Relaxed structures from a DFT study of Ta(CO) adsorbed on Si-terminated TaSi2(10-12)

They can include metastable forms and reference structures, such as a clean host or a free molecule. Learned potentials proposed many of the starting structures, and made any amorphous part.

A slab (COSi60Ta28), relaxed in rev-vdW-DF2 with the first 45 atoms held:
90
Lattice="14.3049 0 0 -4.6427 10.6756 0 0 0 25" pbc="T T F"
Si 10.787 1.638 6
Si 6.519 2.264 6.038
Si -0.298 5.197 6
Si 9.74 5.822 6.038
Si 2.923 8.755 6
Si -1.344 9.381 6.038
Si 13.721 0.529 6.488
Si 2.636 4.087 6.488
Si 5.857 7.646 6.488
Ta 8.317 0.564 6.88
Si 4.068 1.101 6.86
Ta 11.538 4.123 6.88
Si 7.289 4.66 6.86
Ta 0.454 7.681 6.88
Si 10.509 8.218 6.86
Ta 0.257 3.004 7.31
Ta 3.478 6.563 7.31
Ta 6.698 10.121 7.31
Ta 1.67 0.107 7.74
Ta 4.891 3.665 7.74
Ta 8.112 7.224 7.74
Si 9.069 3.049 7.759
Si -2.015 6.607 7.759
Si 1.205 10.166 7.759
Si 12.182 1.921 8.132
Si 1.098 5.48 8.132
Si 4.319 9.038 8.132
Si 6.761 2.045 8.581
Si 2.493 2.671 8.62
Si 9.981 5.604 8.581
Si 5.714 6.229 8.62
Si -1.103 9.162 8.581
Si 8.935 9.788 8.62
Si 9.695 0.936 9.069
Si -1.389 4.494 9.069
Si 1.831 8.053 9.069
Si 0.042 1.508 9.442
Si 3.263 5.067 9.442
Si 6.483 8.625 9.442
Ta 4.291 0.971 9.461
Ta 7.512 4.53 9.461
Ta 10.733 8.088 9.461
Ta 10.536 3.411 9.891
Ta -0.548 6.97 9.891
Ta 2.672 10.528 9.891
Ta 11.934 0.513 10.295
Si 5.047 3.461 10.332
Ta 0.863 4.063 10.319
Si 8.274 7.005 10.318
Ta 4.08 7.635 10.297
Si -2.827 10.551 10.298
Si 8.191 2.303 10.705
Si 11.398 5.877 10.689
Si 0.329 9.418 10.696
Si 2.754 2.458 11.102
Si 12.779 3.052 11.157
Si 5.903 6.042 11.219
Si 1.703 6.609 11.182
Si 4.894 10.208 11.183
Si 9.136 9.591 11.276
Si 5.67 1.383 11.61
Si 8.91 4.895 11.703
Si -2.212 8.463 11.707
Ta 6.71 8.554 12.033
Ta 0.34 1.411 12.059
Ta 3.496 4.903 12.061
Si 10.405 1.898 12.186
Si -0.76 5.512 12.152
Si 2.531 9.054 12.203
Ta 3.332 0.198 12.361
Ta 6.591 3.852 12.395
Ta 9.79 7.349 12.381
Ta 11.137 4.464 12.837
Ta 0.047 7.994 12.83
Si 12.253 0.302 12.942
Ta 7.879 0.922 12.89
Si 4.298 7.377 12.943
Si 0.989 3.928 12.98
Si 7.445 6.33 13.127
Si -3.693 9.752 13.262
Si 2.762 2.441 13.515
Si 12.859 2.731 13.583
Si 8.948 3.251 13.641
Si 1.713 6.228 13.61
Si -2.206 6.868 13.637
Si 4.868 9.746 13.587
Si 0.946 10.205 13.774
Ta 5.19 2.012 14.038
C 5.84 4.067 14.269
O 5.403 3.761 15.389

A slab (COSi60Ta28), relaxed in rev-vdW-DF2 with the first 45 atoms held:
90
Lattice="14.3049 0 0 -4.6427 10.6756 0 0 0 25" pbc="T T F"
Si 10.787 1.638 6
Si 6.519 2.264 6.038
Si -0.298 5.197 6
Si 9.74 5.822 6.038
Si 2.923 8.755 6
Si -1.344 9.381 6.038
Si 13.721 0.529 6.488
Si 2.636 4.087 6.488
Si 5.857 7.646 6.488
Ta 8.317 0.564 6.88
Si 4.068 1.101 6.86
Ta 11.538 4.123 6.88
Si 7.289 4.66 6.86
Ta 0.454 7.681 6.88
Si 10.509 8.218 6.86
Ta 0.257 3.004 7.31
Ta 3.478 6.563 7.31
Ta 6.698 10.121 7.31
Ta 1.67 0.107 7.74
Ta 4.891 3.665 7.74
Ta 8.112 7.224 7.74
Si 9.069 3.049 7.759
Si -2.015 6.607 7.759
Si 1.205 10.166 7.759
Si 12.182 1.921 8.132
Si 1.098 5.48 8.132
Si 4.319 9.038 8.132
Si 6.761 2.045 8.581
Si 2.493 2.671 8.62
Si 9.981 5.604 8.581
Si 5.714 6.229 8.62
Si -1.103 9.162 8.581
Si 8.935 9.788 8.62
Si 9.695 0.936 9.069
Si -1.389 4.494 9.069
Si 1.831 8.053 9.069
Si 0.042 1.508 9.442
Si 3.263 5.067 9.442
Si 6.483 8.625 9.442
Ta 4.291 0.971 9.461
Ta 7.512 4.53 9.461
Ta 10.733 8.088 9.461
Ta 10.536 3.411 9.891
Ta -0.548 6.97 9.891
Ta 2.672 10.528 9.891
Ta 11.939 0.51 10.293
Si 5.058 3.457 10.327
Ta 0.86 4.058 10.322
Si 8.266 7.013 10.306
Ta 4.082 7.623 10.3
Si -2.819 10.556 10.298
Si 8.186 2.311 10.711
Si 11.401 5.885 10.69
Si 0.321 9.421 10.688
Si 2.76 2.47 11.131
Si 12.777 3.046 11.159
Si 5.933 6.036 11.235
Si 1.708 6.603 11.18
Si 4.918 10.178 11.178
Si 9.143 9.599 11.272
Si 5.669 1.351 11.609
Si 8.9 4.941 11.681
Si -2.221 8.479 11.71
Ta 6.745 8.53 12.027
Ta 0.339 1.415 12.053
Ta 3.524 4.915 12.054
Si 10.362 1.923 12.209
Si -0.738 5.512 12.158
Si 2.543 9.041 12.207
Ta 3.307 0.207 12.373
Ta 6.611 3.817 12.381
Ta 9.762 7.36 12.376
Ta 11.159 4.478 12.839
Ta 0.047 7.995 12.807
Si 12.228 0.315 12.93
Ta 7.898 0.906 12.874
Si 4.358 7.346 12.946
Si 1.039 3.898 12.991
Si 7.355 6.258 13.231
Si -3.714 9.758 13.267
Si 2.91 2.536 13.528
Si 12.884 2.743 13.581
Si 1.67 6.204 13.609
Si -2.214 6.883 13.623
Si 4.904 9.74 13.588
Si 8.969 3.498 13.749
Si 0.892 10.255 13.711
Ta 5.389 2.058 14.121
C 7.455 2.608 14.265
O 6.708 2.565 15.469

A slab (COSi60Ta28), relaxed in rev-vdW-DF2 with the first 45 atoms held:
90
Lattice="14.3049 0 0 -4.6427 10.6756 0 0 0 25" pbc="T T F"
Si 10.787 1.638 6
Si 6.519 2.264 6.038
Si -0.298 5.197 6
Si 9.74 5.822 6.038
Si 2.923 8.755 6
Si -1.344 9.381 6.038
Si 13.721 0.529 6.488
Si 2.636 4.087 6.488
Si 5.857 7.646 6.488
Ta 8.317 0.564 6.88
Si 4.068 1.101 6.86
Ta 11.538 4.123 6.88
Si 7.289 4.66 6.86
Ta 0.454 7.681 6.88
Si 10.509 8.218 6.86
Ta 0.257 3.004 7.31
Ta 3.478 6.563 7.31
Ta 6.698 10.121 7.31
Ta 1.67 0.107 7.74
Ta 4.891 3.665 7.74
Ta 8.112 7.224 7.74
Si 9.069 3.049 7.759
Si -2.015 6.607 7.759
Si 1.205 10.166 7.759
Si 12.182 1.921 8.132
Si 1.098 5.48 8.132
Si 4.319 9.038 8.132
Si 6.761 2.045 8.581
Si 2.493 2.671 8.62
Si 9.981 5.604 8.581
Si 5.714 6.229 8.62
Si -1.103 9.162 8.581
Si 8.935 9.788 8.62
Si 9.695 0.936 9.069
Si -1.389 4.494 9.069
Si 1.831 8.053 9.069
Si 0.042 1.508 9.442
Si 3.263 5.067 9.442
Si 6.483 8.625 9.442
Ta 4.291 0.971 9.461
Ta 7.512 4.53 9.461
Ta 10.733 8.088 9.461
Ta 10.536 3.411 9.891
Ta -0.548 6.97 9.891
Ta 2.672 10.528 9.891
Ta 11.944 0.499 10.322
Si 5.046 3.455 10.306
Ta 0.861 4.065 10.299
Si 8.265 6.997 10.297
Ta 4.076 7.627 10.293
Si -2.806 10.575 10.327
Si 8.18 2.326 10.69
Si 11.405 5.863 10.688
Si 0.323 9.428 10.71
Si 9.203 9.587 11.131
Si 2.713 2.477 11.234
Si 12.792 3.044 11.18
Si 1.697 6.619 11.178
Si 4.913 10.163 11.159
Si 5.923 6.041 11.271
Si -2.194 8.469 11.608
Si 5.679 1.382 11.681
Si 8.863 4.92 11.71
Ta 3.525 4.971 12.028
Ta 0.303 1.357 12.054
Ta 6.781 8.531 12.053
Si 10.345 1.954 12.158
Si -0.678 5.483 12.206
Si 2.499 9.039 12.209
Ta 3.39 0.258 12.381
Ta 6.541 3.802 12.376
Ta 9.748 7.324 12.372
Ta 7.939 0.919 12.839
Ta 11.132 4.437 12.807
Si 1.14 3.788 12.946
Si 4.365 7.432 12.93
Ta 0.035 8.023 12.874
Si 12.121 0.338 12.991
Si 4.133 2.699 13.232
Si 7.371 6.198 13.268
Si 9.351 9.653 13.528
Si 12.754 2.645 13.608
Si 8.87 3.324 13.623
Si 1.684 6.181 13.589
Si 5.022 9.86 13.582
Si -2.329 6.698 13.711
Si 1.106 10.616 13.75
Ta -2.474 9.176 14.121
C -0.406 9.725 14.264
O -1.153 9.678 15.468

A slab (COSi60Ta28), relaxed in rev-vdW-DF2 with the first 45 atoms held:
90
Lattice="14.3049 0 0 -4.6427 10.6756 0 0 0 25" pbc="T T F"
Si 10.787 1.638 6
Si 6.519 2.264 6.038
Si -0.298 5.197 6
Si 9.74 5.822 6.038
Si 2.923 8.755 6
Si -1.344 9.381 6.038
Si 13.721 0.529 6.488
Si 2.636 4.087 6.488
Si 5.857 7.646 6.488
Ta 8.317 0.564 6.88
Si 4.068 1.101 6.86
Ta 11.538 4.123 6.88
Si 7.289 4.66 6.86
Ta 0.454 7.681 6.88
Si 10.509 8.218 6.86
Ta 0.257 3.004 7.31
Ta 3.478 6.563 7.31
Ta 6.698 10.121 7.31
Ta 1.67 0.107 7.74
Ta 4.891 3.665 7.74
Ta 8.112 7.224 7.74
Si 9.069 3.049 7.759
Si -2.015 6.607 7.759
Si 1.205 10.166 7.759
Si 12.182 1.921 8.132
Si 1.098 5.48 8.132
Si 4.319 9.038 8.132
Si 6.761 2.045 8.581
Si 2.493 2.671 8.62
Si 9.981 5.604 8.581
Si 5.714 6.229 8.62
Si -1.103 9.162 8.581
Si 8.935 9.788 8.62
Si 9.695 0.936 9.069
Si -1.389 4.494 9.069
Si 1.831 8.053 9.069
Si 0.042 1.508 9.442
Si 3.263 5.067 9.442
Si 6.483 8.625 9.442
Ta 4.291 0.971 9.461
Ta 7.512 4.53 9.461
Ta 10.733 8.088 9.461
Ta 10.536 3.411 9.891
Ta -0.548 6.97 9.891
Ta 2.672 10.528 9.891
Si 5.037 3.435 10.319
Ta 0.851 4.063 10.306
Si 8.267 7.004 10.321
Si -2.812 10.548 10.307
Ta 11.943 0.51 10.407
Ta 4.102 7.657 10.416
Si 8.107 2.325 10.694
Si 11.39 5.878 10.716
Si 0.277 9.438 10.693
Si 9.221 9.546 11.139
Si 2.725 2.458 11.232
Si 12.79 3.09 11.187
Si 5.98 5.972 11.152
Si 1.706 6.654 11.206
Si 4.908 10.182 11.193
Si 5.603 1.369 11.718
Si 8.877 4.9 11.716
Si -2.212 8.443 11.688
Ta 0.346 1.407 12.013
Si 10.261 2.154 11.966
Ta 3.498 4.94 12.028
Ta 6.735 8.506 12.038
Si 2.386 9.046 12.124
Si -0.685 5.464 12.226
Ta 3.288 0.222 12.392
Ta 6.541 3.775 12.403
Ta 9.74 7.347 12.406
Ta 7.838 0.878 12.837
Ta 11.121 4.451 12.873
Ta 0.015 8.017 12.851
Si 1.157 3.776 12.951
Si 4.844 6.8 13.238
Si 8.248 10.478 13.196
Si 4.091 2.64 13.273
Si 7.336 6.22 13.293
Si -3.672 9.758 13.301
Si 12.569 2.288 13.474
Ta 10.47 0.41 13.615
Si 1.616 6.136 13.578
Si -2.246 6.854 13.625
Si 4.38 9.031 13.551
Si 0.938 10.416 13.625
Si 8.833 3.282 13.728
C 9.913 0.436 15.657
O 9.586 0.442 16.764

A slab (COSi60Ta28), relaxed in rev-vdW-DF2 with the first 45 atoms held:
90
Lattice="14.3049 0 0 -4.6427 10.6756 0 0 0 25" pbc="T T F"
Si 10.787 1.638 6
Si 6.519 2.264 6.038
Si -0.298 5.197 6
Si 9.74 5.822 6.038
Si 2.923 8.755 6
Si -1.344 9.381 6.038
Si 13.721 0.529 6.488
Si 2.636 4.087 6.488
Si 5.857 7.646 6.488
Ta 8.317 0.564 6.88
Si 4.068 1.101 6.86
Ta 11.538 4.123 6.88
Si 7.289 4.66 6.86
Ta 0.454 7.681 6.88
Si 10.509 8.218 6.86
Ta 0.257 3.004 7.31
Ta 3.478 6.563 7.31
Ta 6.698 10.121 7.31
Ta 1.67 0.107 7.74
Ta 4.891 3.665 7.74
Ta 8.112 7.224 7.74
Si 9.069 3.049 7.759
Si -2.015 6.607 7.759
Si 1.205 10.166 7.759
Si 12.182 1.921 8.132
Si 1.098 5.48 8.132
Si 4.319 9.038 8.132
Si 6.761 2.045 8.581
Si 2.493 2.671 8.62
Si 9.981 5.604 8.581
Si 5.714 6.229 8.62
Si -1.103 9.162 8.581
Si 8.935 9.788 8.62
Si 9.695 0.936 9.069
Si -1.389 4.494 9.069
Si 1.831 8.053 9.069
Si 0.042 1.508 9.442
Si 3.263 5.067 9.442
Si 6.483 8.625 9.442
Ta 4.291 0.971 9.461
Ta 7.512 4.53 9.461
Ta 10.733 8.088 9.461
Ta 10.536 3.411 9.891
Ta -0.548 6.97 9.891
Ta 2.672 10.528 9.891
Ta 11.945 0.515 10.307
Si 5.044 3.446 10.306
Ta 0.865 4.087 10.325
Si 8.263 6.995 10.311
Ta 4.082 7.609 10.305
Si -2.828 10.553 10.306
Si 8.182 2.337 10.702
Si 11.4 5.887 10.703
Si 0.289 9.441 10.721
Si 2.715 2.448 11.219
Si 12.778 3.086 11.181
Si 5.928 6.011 11.237
Si 1.68 6.649 11.229
Si 4.925 10.205 11.183
Si 9.136 9.564 11.251
Si 5.671 1.375 11.681
Si 8.867 4.916 11.724
Si -2.194 8.475 11.706
Ta 0.277 1.391 12.027
Ta 3.523 4.96 12.019
Ta 6.718 8.518 12.026
Si 2.492 9.022 11.981
Si 10.391 1.927 12.203
Si -0.65 5.468 12.241
Ta 3.314 0.235 12.395
Ta 6.538 3.795 12.385
Ta 9.779 7.343 12.377
Ta 7.912 0.906 12.834
Ta 11.13 4.472 12.846
Si 12.196 0.271 12.944
Si 1.152 3.688 12.957
Si 4.326 7.442 13.013
Ta 0.126 8.061 12.982
Si 4.145 2.674 13.226
Si 7.333 6.235 13.235
Si -3.712 9.777 13.23
Si 12.722 2.62 13.586
Si 8.859 3.307 13.623
Si 1.63 5.895 13.624
Si -2.23 6.872 13.589
Si 5.031 9.815 13.622
Si 0.866 10.602 13.699
Ta 2.618 8.964 14.474
C 1.19 7.314 14.715
O 1.712 7.834 15.854
